Relaxed structures: amorphous Hf0.8Ho0.2O1.63N0.18 on GaN

The learned potential PET-MAD made the insulator by melting and quenching. DFT then relaxed each cell, the stacks only partly.

A periodic stack with two interfaces, and hydrogen caps where the channel is cut (Ga120H18Hf32Ho8N128O73), relaxed in r2SCAN:
379
Lattice="9.5674 5.5237 0 -9.5674 5.5237 0 0 0 47.0617" pbc="T T T"
Ga -4.783 2.779 0.044
Ga 4.721 2.779 0.004
Ga -3.226 5.536 0.018
Ga 3.141 5.53 0.049
Ga 6.345 5.536 0.006
Ga -6.399 5.572 0
Ga 1.559 8.297 0.332
N -0.024 1.854 0.621
N -8.02 4.639 0.595
N -1.601 4.622 0.582
N 1.547 4.597 0.62
N 7.937 4.61 0.634
N -3.221 7.384 0.649
N -3.202 1.851 0.652
N 3.132 1.859 0.664
N -4.83 4.615 0.665
N 4.76 4.626 0.672
N -0.04 7.384 0.669
N 3.175 7.396 0.667
Ga -3.183 1.839 2.593
Ga -0.001 1.848 2.568
Ga 3.181 1.852 2.592
Ga -7.98 4.632 2.606
Ga -4.787 4.609 2.598
Ga -1.594 4.604 2.555
Ga 1.582 4.595 2.569
Ga 4.788 4.602 2.597
Ga 7.966 4.602 2.573
Ga -3.195 7.371 2.579
Ga -0.027 7.355 2.621
Ga 3.204 7.361 2.636
N 0 0 3.237
N -4.784 2.762 3.237
N -1.595 2.762 3.237
N 1.595 2.762 3.237
N 4.784 2.762 3.237
N -6.378 5.524 3.237
N -3.189 5.524 3.237
N 0 5.524 3.237
N 3.189 5.524 3.237
N 6.378 5.524 3.237
N -1.595 8.286 3.237
N 1.595 8.286 3.237
Ga 0 0 5.194
Ga -4.784 2.762 5.194
Ga -1.595 2.762 5.194
Ga 1.595 2.762 5.194
Ga 4.784 2.762 5.194
Ga -6.378 5.524 5.194
Ga -3.189 5.524 5.194
Ga 0 5.524 5.194
Ga 3.189 5.524 5.194
Ga 6.378 5.524 5.194
Ga -1.595 8.286 5.194
Ga 1.595 8.286 5.194
N -3.189 1.841 5.835
N 0 1.841 5.835
N 3.189 1.841 5.835
N -7.973 4.603 5.835
N -4.784 4.603 5.835
N -1.595 4.603 5.835
N 1.595 4.603 5.835
N 4.784 4.603 5.835
N 7.973 4.603 5.835
N -3.189 7.365 5.835
N 0 7.365 5.835
N 3.189 7.365 5.835
Ga -3.189 1.841 7.792
Ga 0 1.841 7.792
Ga 3.189 1.841 7.792
Ga -7.973 4.603 7.792
Ga -4.784 4.603 7.792
Ga -1.595 4.603 7.792
Ga 1.595 4.603 7.792
Ga 4.784 4.603 7.792
Ga 7.973 4.603 7.792
Ga -3.189 7.365 7.792
Ga 0 7.365 7.792
Ga 3.189 7.365 7.792
N 0 0 8.432
N -4.784 2.762 8.432
N -1.595 2.762 8.432
N 1.595 2.762 8.432
N 4.784 2.762 8.432
N -6.378 5.524 8.432
N -3.189 5.524 8.432
N 0 5.524 8.432
N 3.189 5.524 8.432
N 6.378 5.524 8.432
N -1.595 8.286 8.432
N 1.595 8.286 8.432
Ga 0 0 10.389
Ga -4.784 2.762 10.389
Ga -1.595 2.762 10.389
Ga 1.595 2.762 10.389
Ga 4.784 2.762 10.389
Ga -6.378 5.524 10.389
Ga -3.189 5.524 10.389
Ga 0 5.524 10.389
Ga 3.189 5.524 10.389
Ga 6.378 5.524 10.389
Ga -1.595 8.286 10.389
Ga 1.595 8.286 10.389
N -3.189 1.841 11.029
N 0 1.841 11.029
N 3.189 1.841 11.029
N -7.973 4.603 11.029
N -4.784 4.603 11.029
N -1.595 4.603 11.029
N 1.595 4.603 11.029
N 4.784 4.603 11.029
N 7.973 4.603 11.029
N -3.189 7.365 11.029
N 0 7.365 11.029
N 3.189 7.365 11.029
H -3.189 1.841 12.049
H 0 1.841 12.049
H 3.189 1.841 12.049
H -7.973 4.603 12.049
H -1.595 4.603 12.049
H 4.784 4.603 12.049
H -3.189 7.365 12.049
H 0 7.365 12.049
H 3.189 7.365 12.049
H -3.189 1.841 16.009
H 0 1.841 16.009
H 3.189 1.841 16.009
H -7.973 4.603 16.009
H -1.595 4.603 16.009
H 4.784 4.603 16.009
H -3.189 7.365 16.009
H 0 7.365 16.009
H 3.189 7.365 16.009
N -3.189 1.841 17.029
N 0 1.841 17.029
N 3.189 1.841 17.029
N -7.973 4.603 17.029
N -4.784 4.603 17.029
N -1.595 4.603 17.029
N 1.595 4.603 17.029
N 4.784 4.603 17.029
N 7.973 4.603 17.029
N -3.189 7.365 17.029
N 0 7.365 17.029
N 3.189 7.365 17.029
Ga 0 0 17.669
Ga -4.784 2.762 17.669
Ga -1.595 2.762 17.669
Ga 1.595 2.762 17.669
Ga 4.784 2.762 17.669
Ga -6.378 5.524 17.669
Ga -3.189 5.524 17.669
Ga 0 5.524 17.669
Ga 3.189 5.524 17.669
Ga 6.378 5.524 17.669
Ga -1.595 8.286 17.669
Ga 1.595 8.286 17.669
N 0 0 19.626
N -4.784 2.762 19.626
N -1.595 2.762 19.626
N 1.595 2.762 19.626
N 4.784 2.762 19.626
N -6.378 5.524 19.626
N -3.189 5.524 19.626
N 0 5.524 19.626
N 3.189 5.524 19.626
N 6.378 5.524 19.626
N -1.595 8.286 19.626
N 1.595 8.286 19.626
Ga -3.189 1.841 20.266
Ga 0 1.841 20.266
Ga 3.189 1.841 20.266
Ga -7.973 4.603 20.266
Ga -4.784 4.603 20.266
Ga -1.595 4.603 20.266
Ga 1.595 4.603 20.266
Ga 4.784 4.603 20.266
Ga 7.973 4.603 20.266
Ga -3.189 7.365 20.266
Ga 0 7.365 20.266
Ga 3.189 7.365 20.266
N -3.189 1.841 22.223
N 0 1.841 22.223
N 3.189 1.841 22.223
N -7.973 4.603 22.223
N -4.784 4.603 22.223
N -1.595 4.603 22.223
N 1.595 4.603 22.223
N 4.784 4.603 22.223
N 7.973 4.603 22.223
N -3.189 7.365 22.223
N 0 7.365 22.223
N 3.189 7.365 22.223
Ga 0 0 22.863
Ga -4.784 2.762 22.863
Ga -1.595 2.762 22.863
Ga 1.595 2.762 22.863
Ga 4.784 2.762 22.863
Ga -6.378 5.524 22.863
Ga -3.189 5.524 22.863
Ga 0 5.524 22.863
Ga 3.189 5.524 22.863
Ga 6.378 5.524 22.863
Ga -1.595 8.286 22.863
Ga 1.595 8.286 22.863
N 0 0 24.82
N -4.784 2.762 24.82
N -1.595 2.762 24.82
N 1.595 2.762 24.82
N 4.784 2.762 24.82
N -6.378 5.524 24.82
N -3.189 5.524 24.82
N 0 5.524 24.82
N 3.189 5.524 24.82
N 6.378 5.524 24.82
N -1.595 8.286 24.82
N 1.595 8.286 24.82
Ga -7.951 4.59 25.423
Ga 7.95 4.595 25.445
Ga 0.008 1.868 25.453
Ga -4.771 4.602 25.48
Ga -1.588 4.604 25.474
Ga 1.598 4.603 25.478
Ga 4.78 4.601 25.485
Ga -6.374 7.364 25.458
Ga -3.178 7.362 25.469
Ga 0.009 7.357 25.494
Ga 3.189 7.367 25.491
Ga 6.373 7.359 25.452
N -7.941 4.594 27.374
N -4.737 4.607 27.434
N -1.549 4.561 27.407
N 1.621 4.571 27.418
N 4.79 4.57 27.429
N -6.345 7.335 27.389
N 6.382 7.328 27.358
N -3.106 7.361 27.4
N 3.198 7.38 27.436
N -1.586 10.13 27.419
N 0.056 1.855 27.479
N 0.049 7.325 27.456
Ga -9.538 5.512 27.728
Ga -1.629 2.71 28.042
Ga -6.343 5.503 28.035
Ga -4.727 8.244 28.02
Ga -4.738 2.744 28.053
Ga 1.701 2.758 28.09
Ga -3.125 5.519 28.071
Ga 0.035 5.477 28.085
Ga 3.217 5.531 28.081
Ga 6.36 5.52 28.119
Ga -1.524 8.281 28.089
Ga 1.61 8.286 28.136
O -1.834 2.594 29.848
O -4.646 7.791 29.786
O -4.716 2.73 29.869
O -6.448 5.485 29.879
O -2.738 5.537 29.866
O 2.945 5.516 29.865
O 6.205 5.585 29.895
O -1.364 8.447 29.905
O 1.503 8.716 29.905
O 2.101 2.764 29.993
O 0.094 5.166 29.959
Hf -1.541 4.238 30.94
Hf 1.763 4.519 31.01
Hf -6.093 7.072 31.009
Ho -2.874 7.432 31.128
Ho -6.208 3.607 31.224
Hf 5.863 7.009 31.216
Hf 0.047 9.132 31.394
O 0.104 3.409 31.962
O -2.76 3.079 32.221
O 9.352 5.415 32.238
O 4.202 7.394 32.239
O -5.008 5.428 32.304
O -4.791 8.176 32.323
O -1.937 5.698 32.388
O 1.615 8.629 32.503
N -1.44 8.423 32.607
O 2.286 1.524 32.715
O 2.699 4.95 32.701
O 6.216 5.422 32.731
Hf 0.289 1.814 33.152
Hf -3.281 4.479 33.612
Hf 4.486 4.577 33.588
Hf 7.867 4.658 33.855
Hf -5.317 6.857 33.944
Ho 2.456 7.171 33.955
Hf -1.354 7.011 34.098
O -1.26 1.034 34.351
O -3.384 6.422 34.474
N 0.456 6.211 34.64
O -4.513 3.418 34.738
O 0.753 2.788 34.799
O -1.785 4.093 34.82
O 4.184 6.135 34.762
N 4.106 3.087 34.99
O 6.328 4.71 35.23
O -1.052 8.66 35.191
O -6.3 5.823 35.306
Ho 6.12 7.035 35.257
Hf -0.028 4.577 35.7
O 2.248 8.358 35.794
Ho 2.29 2.122 36.22
Ho -5.684 4.043 36.434
Hf 5.327 3.564 36.679
Ho 0.453 7.77 36.782
O -0.961 5.792 37.023
O 1.502 4.051 37.061
O 5.706 7.545 37.258
O 3.998 2.365 37.566
O 4.559 5.016 37.811
O -2.758 8.18 37.764
O -7.691 6.363 37.901
O -4.78 5.294 38.061
O 0.057 9.487 38.073
O 1.821 6.708 38.321
O 7.748 5.633 38.472
Ho -2.595 5.998 38.459
Hf 2.507 4.832 38.585
Hf 5.899 6.326 38.819
Hf 0.36 0.3 39.084
Hf -5.906 6.636 39.117
Hf -1.649 9.167 39.222
O -0.992 7.274 39.67
O -0.432 1.994 39.759
O 3.415 3.125 39.906
O 1.179 4.883 40.015
O 6.236 4.34 40.144
O -4.113 6.65 40.228
Hf 0.897 6.79 40.236
N -3.635 2.155 40.342
O -2.129 4.709 40.267
O -7.366 5.684 40.321
O 3.883 5.861 40.39
O -0.187 10.027 40.613
O 2.331 8.307 40.672
Hf -1.713 2.876 40.907
Hf 4.536 4.115 41.115
Hf 4.232 7.72 41.464
Hf -3.314 5.591 41.708
Hf 1.539 9.954 41.779
O 0.89 6.59 42.228
O -0.63 3.187 42.569
N -3.654 3.642 42.683
O -2.017 6.601 42.833
O 3.456 3.64 42.851
O -6.406 3.705 42.852
O 1.464 0.845 42.966
N -4.84 6.368 43.019
O 4.814 6.43 42.955
O 7.806 6.403 43.031
O 6.197 3.767 43.086
O 0.056 9.119 43.136
Hf -0.233 7.074 43.687
Hf 3.063 1.847 43.862
Hf -0.078 1.904 43.905
Hf -3.226 2.034 43.947
Hf -1.567 10.046 43.927
Hf -5.065 4.556 44.088
Hf 4.501 4.767 44.242
Hf -3.398 7.441 44.27
O 1.471 2.562 45.133
N -1.678 8.304 45.114
O -1.653 2.607 45.184
N 4.531 2.835 45.193
O -6.416 5.639 45.219
O 6.256 5.584 45.18
O 9.208 5.625 45.184
O 0.156 5.937 45.21
O -4.599 2.884 45.266
O -3.491 5.636 45.272
O 3.214 5.657 45.332
Ga -1.617 2.77 47.028
Ga 1.564 2.766 46.997
Ga -0.002 5.559 46.962
Ga 9.489 5.553 47.001
Ga -1.631 8.297 46.992

A periodic stack with two interfaces, and hydrogen caps where the channel is cut (Ga120H18Hf32Ho8N128O73), relaxed in r2SCAN:
379
Lattice="9.5674 5.5237 0 -9.5674 5.5237 0 0 0 47.0555" pbc="T T T"
Ga -3.182 5.536 -0.003
Ga -1.598 8.333 -0.001
Ga 1.604 8.331 0.045
Ga -0.024 0.022 0.073
Ga 4.824 2.803 0.084
Ga -6.365 5.547 0.079
Ga 6.389 5.577 0.056
N -0.004 1.887 0.59
N 3.199 1.878 0.644
N -4.771 4.627 0.636
N -1.542 4.628 0.561
N 1.622 4.621 0.576
N 0.012 7.394 0.634
N 3.207 7.385 0.605
N -3.189 1.91 0.657
N -7.974 4.646 0.676
N 4.802 4.628 0.696
N 7.978 4.617 0.69
N -3.173 7.366 0.653
Ga 3.187 1.85 2.593
Ga -3.19 1.857 2.583
Ga -0.004 1.856 2.566
Ga -7.975 4.608 2.615
Ga -4.778 4.601 2.587
Ga -1.583 4.602 2.55
Ga 1.598 4.606 2.558
Ga 4.785 4.61 2.615
Ga 7.971 4.601 2.614
Ga -3.186 7.363 2.598
Ga -0.001 7.367 2.583
Ga 3.199 7.367 2.568
N 0 0 3.237
N -4.784 2.762 3.237
N -1.595 2.762 3.237
N 1.595 2.762 3.237
N 4.784 2.762 3.237
N -6.378 5.524 3.237
N -3.189 5.524 3.237
N 0 5.524 3.237
N 3.189 5.524 3.237
N 6.378 5.524 3.237
N -1.595 8.286 3.237
N 1.595 8.286 3.237
Ga 0 0 5.194
Ga -4.784 2.762 5.194
Ga -1.595 2.762 5.194
Ga 1.595 2.762 5.194
Ga 4.784 2.762 5.194
Ga -6.378 5.524 5.194
Ga -3.189 5.524 5.194
Ga 0 5.524 5.194
Ga 3.189 5.524 5.194
Ga 6.378 5.524 5.194
Ga -1.595 8.286 5.194
Ga 1.595 8.286 5.194
N -3.189 1.841 5.835
N 0 1.841 5.835
N 3.189 1.841 5.835
N -7.973 4.603 5.835
N -4.784 4.603 5.835
N -1.595 4.603 5.835
N 1.595 4.603 5.835
N 4.784 4.603 5.835
N 7.973 4.603 5.835
N -3.189 7.365 5.835
N 0 7.365 5.835
N 3.189 7.365 5.835
Ga -3.189 1.841 7.792
Ga 0 1.841 7.792
Ga 3.189 1.841 7.792
Ga -7.973 4.603 7.792
Ga -4.784 4.603 7.792
Ga -1.595 4.603 7.792
Ga 1.595 4.603 7.792
Ga 4.784 4.603 7.792
Ga 7.973 4.603 7.792
Ga -3.189 7.365 7.792
Ga 0 7.365 7.792
Ga 3.189 7.365 7.792
N 0 0 8.432
N -4.784 2.762 8.432
N -1.595 2.762 8.432
N 1.595 2.762 8.432
N 4.784 2.762 8.432
N -6.378 5.524 8.432
N -3.189 5.524 8.432
N 0 5.524 8.432
N 3.189 5.524 8.432
N 6.378 5.524 8.432
N -1.595 8.286 8.432
N 1.595 8.286 8.432
Ga 0 0 10.389
Ga -4.784 2.762 10.389
Ga -1.595 2.762 10.389
Ga 1.595 2.762 10.389
Ga 4.784 2.762 10.389
Ga -6.378 5.524 10.389
Ga -3.189 5.524 10.389
Ga 0 5.524 10.389
Ga 3.189 5.524 10.389
Ga 6.378 5.524 10.389
Ga -1.595 8.286 10.389
Ga 1.595 8.286 10.389
N -3.189 1.841 11.029
N 0 1.841 11.029
N 3.189 1.841 11.029
N -7.973 4.603 11.029
N -4.784 4.603 11.029
N -1.595 4.603 11.029
N 1.595 4.603 11.029
N 4.784 4.603 11.029
N 7.973 4.603 11.029
N -3.189 7.365 11.029
N 0 7.365 11.029
N 3.189 7.365 11.029
H -3.189 1.841 12.049
H 0 1.841 12.049
H 3.189 1.841 12.049
H -7.973 4.603 12.049
H -1.595 4.603 12.049
H 4.784 4.603 12.049
H -3.189 7.365 12.049
H 0 7.365 12.049
H 3.189 7.365 12.049
H -3.189 1.841 16.009
H 0 1.841 16.009
H 3.189 1.841 16.009
H -7.973 4.603 16.009
H -1.595 4.603 16.009
H 4.784 4.603 16.009
H -3.189 7.365 16.009
H 0 7.365 16.009
H 3.189 7.365 16.009
N -3.189 1.841 17.029
N 0 1.841 17.029
N 3.189 1.841 17.029
N -7.973 4.603 17.029
N -4.784 4.603 17.029
N -1.595 4.603 17.029
N 1.595 4.603 17.029
N 4.784 4.603 17.029
N 7.973 4.603 17.029
N -3.189 7.365 17.029
N 0 7.365 17.029
N 3.189 7.365 17.029
Ga 0 0 17.669
Ga -4.784 2.762 17.669
Ga -1.595 2.762 17.669
Ga 1.595 2.762 17.669
Ga 4.784 2.762 17.669
Ga -6.378 5.524 17.669
Ga -3.189 5.524 17.669
Ga 0 5.524 17.669
Ga 3.189 5.524 17.669
Ga 6.378 5.524 17.669
Ga -1.595 8.286 17.669
Ga 1.595 8.286 17.669
N 0 0 19.626
N -4.784 2.762 19.626
N -1.595 2.762 19.626
N 1.595 2.762 19.626
N 4.784 2.762 19.626
N -6.378 5.524 19.626
N -3.189 5.524 19.626
N 0 5.524 19.626
N 3.189 5.524 19.626
N 6.378 5.524 19.626
N -1.595 8.286 19.626
N 1.595 8.286 19.626
Ga -3.189 1.841 20.266
Ga 0 1.841 20.266
Ga 3.189 1.841 20.266
Ga -7.973 4.603 20.266
Ga -4.784 4.603 20.266
Ga -1.595 4.603 20.266
Ga 1.595 4.603 20.266
Ga 4.784 4.603 20.266
Ga 7.973 4.603 20.266
Ga -3.189 7.365 20.266
Ga 0 7.365 20.266
Ga 3.189 7.365 20.266
N -3.189 1.841 22.223
N 0 1.841 22.223
N 3.189 1.841 22.223
N -7.973 4.603 22.223
N -4.784 4.603 22.223
N -1.595 4.603 22.223
N 1.595 4.603 22.223
N 4.784 4.603 22.223
N 7.973 4.603 22.223
N -3.189 7.365 22.223
N 0 7.365 22.223
N 3.189 7.365 22.223
Ga 0 0 22.863
Ga -4.784 2.762 22.863
Ga -1.595 2.762 22.863
Ga 1.595 2.762 22.863
Ga 4.784 2.762 22.863
Ga -6.378 5.524 22.863
Ga -3.189 5.524 22.863
Ga 0 5.524 22.863
Ga 3.189 5.524 22.863
Ga 6.378 5.524 22.863
Ga -1.595 8.286 22.863
Ga 1.595 8.286 22.863
N 0 0 24.82
N -4.784 2.762 24.82
N -1.595 2.762 24.82
N 1.595 2.762 24.82
N 4.784 2.762 24.82
N -6.378 5.524 24.82
N -3.189 5.524 24.82
N 0 5.524 24.82
N 3.189 5.524 24.82
N 6.378 5.524 24.82
N -1.595 8.286 24.82
N 1.595 8.286 24.82
Ga -3.186 1.842 25.467
Ga -0.017 1.841 25.469
Ga -4.781 4.608 25.481
Ga -1.593 4.602 25.472
Ga 1.592 4.604 25.451
Ga 4.777 4.592 25.474
Ga -6.376 7.358 25.465
Ga -3.192 7.368 25.477
Ga -0.006 7.359 25.483
Ga 3.183 7.362 25.456
Ga -1.594 10.116 25.452
Ga 1.595 10.122 25.465
N -0.067 1.821 27.429
N -1.596 4.596 27.412
N 1.592 4.572 27.39
N 4.756 4.556 27.44
N -6.407 7.32 27.408
N 3.158 7.334 27.413
N 6.349 7.339 27.421
N -3.213 7.366 27.419
N -1.605 10.078 27.393
N 1.574 10.081 27.413
N -4.78 4.594 27.453
N -0.022 7.318 27.45
Ga 1.569 2.72 27.959
Ga 3.172 5.486 28.043
Ga 6.37 5.464 27.986
Ga 1.566 8.241 28.043
Ga 4.746 8.27 28.004
Ga -0.029 11.005 28.003
Ga -1.659 2.795 28.132
Ga -6.395 5.496 28.102
Ga -3.176 5.539 28.076
Ga 0.003 5.463 28.079
Ga -4.82 8.228 28.114
Ga -1.625 8.251 28.094
O 1.35 2.776 29.809
O 6.475 5.413 29.838
O -6.581 5.293 29.892
O 0.224 5.375 29.935
O 3.017 5.508 29.913
O -2.923 5.642 29.875
O -4.956 7.998 29.907
O 4.662 7.993 29.871
O -1.52 8.27 29.932
O 0.008 10.993 29.878
O 1.582 8.151 29.968
N -1.838 2.853 30.052
Hf 6.238 7.131 30.819
Hf -0.146 1.855 30.881
Hf 1.56 10.051 30.996
Hf 1.666 4.392 31.061
Hf 3.156 7.22 31.146
Ho -0.252 7.08 31.213
Ho -2.08 9.724 31.417
Hf -2.72 4.626 31.482
Hf -4.99 7.443 31.744
O -8.237 6.29 31.975
O 7.888 6.356 31.981
O 4.744 6.338 32.069
O -4.443 5.444 32.202
O 2.953 8.971 32.24
O 3.031 3.265 32.297
N 0.007 9.117 32.326
N 0.341 3.239 32.353
N 1.748 6.159 32.378
O -3.741 8.743 32.42
O -3.179 2.889 32.511
O -1.356 5.609 32.535
Ho 4.161 4.79 33.53
Hf 1.774 1.861 33.617
Hf -5.713 4.673 33.831
Hf -2.187 1.637 33.864
Hf -0.201 4.471 33.943
O -5.764 6.927 33.852
Hf 0.052 10.103 34.096
O 7.601 4.957 34.222
Hf 1.79 7.259 34.242
O -7.587 5.314 34.259
O -0.148 1.144 34.505
N -1.586 3.363 34.881
O 3.341 8.493 34.893
O 1.238 3.278 35.006
O 3.047 5.969 34.968
O 5.834 6.601 34.998
O -4.235 5.049 35.136
O 0.229 6.117 35.059
O 4.908 3.795 35.234
O 0.405 8.578 35.264
Ho -4.43 7.216 35.791
Hf 6.481 4.778 35.946
O -2.446 8.327 36.087
Hf 0.033 2.233 36.404
Hf -2.887 4.053 36.377
Hf 4.078 7.155 36.488
Hf -0.834 7.299 36.474
O -2.124 5.793 36.923
O -4.404 3.107 37.182
O -8.611 6.061 37.28
O -1.597 2.763 37.449
O 5.246 5.647 37.412
O -5.723 7.213 37.431
O 7.844 5.263 37.459
O 2.52 7.059 37.637
O 0.978 3.087 37.927
O -0.117 8.18 38.068
Hf 2.313 1.644 38.607
Hf -0.078 10.333 38.686
Hf 6.431 5.7 39.07
Ho -0.761 3.084 39.423
Ho 1.399 7.211 39.379
N 0.171 1.061 39.78
O -2.924 1.923 39.944
O -0.253 5.361 39.886
O -1.766 9.98 39.907
O -6.843 5.789 40.113
O 0.935 9.235 40.231
O 2.439 2.946 40.293
O 4.892 5.36 40.32
O 3.358 7.897 40.448
Hf -6.644 4.146 41.278
Hf 3.338 4.45 41.343
Hf 5.168 7.36 41.429
Hf 1.148 1.482 41.451
O 0.025 3.142 41.662
Hf -0.23 5.16 41.796
Ho -0.904 9.338 41.805
O 1.728 5.575 42.023
O -4.795 3.715 42.219
O -0.649 7.188 42.508
O 0.006 0.102 42.699
O 4.201 6.119 42.74
O -2.875 1.974 42.815
N 3.904 3.315 42.799
O -7.013 6.051 42.801
O 1.819 8.907 42.767
O 6.939 4.671 42.91
O -1.934 4.915 42.894
Ho 2.243 6.835 43.914
Hf -3.284 3.645 43.956
Hf 5.098 4.675 44.078
Hf 7.832 6.231 44.052
Hf 3.307 1.988 44.23
Hf -8.042 4.79 44.235
Hf -1.474 6.517 44.284
O -1.791 2.646 45.074
O 1.776 2.696 45.125
O -4.713 3.023 45.15
O 0.22 5.877 45.077
O -3.009 5.435 45.179
O 3.428 5.533 45.18
O -1.689 8.174 45.234
O 4.799 2.888 45.27
O 9.493 5.525 45.256
O -6.509 5.641 45.271
N 6.437 5.585 45.286
O 1.657 8.54 45.261
Ga -4.775 2.79 46.966
Ga -1.614 2.775 46.955
Ga 1.604 2.778 46.974
Ga 3.25 5.529 47.025
Ga 0.069 5.575 46.99
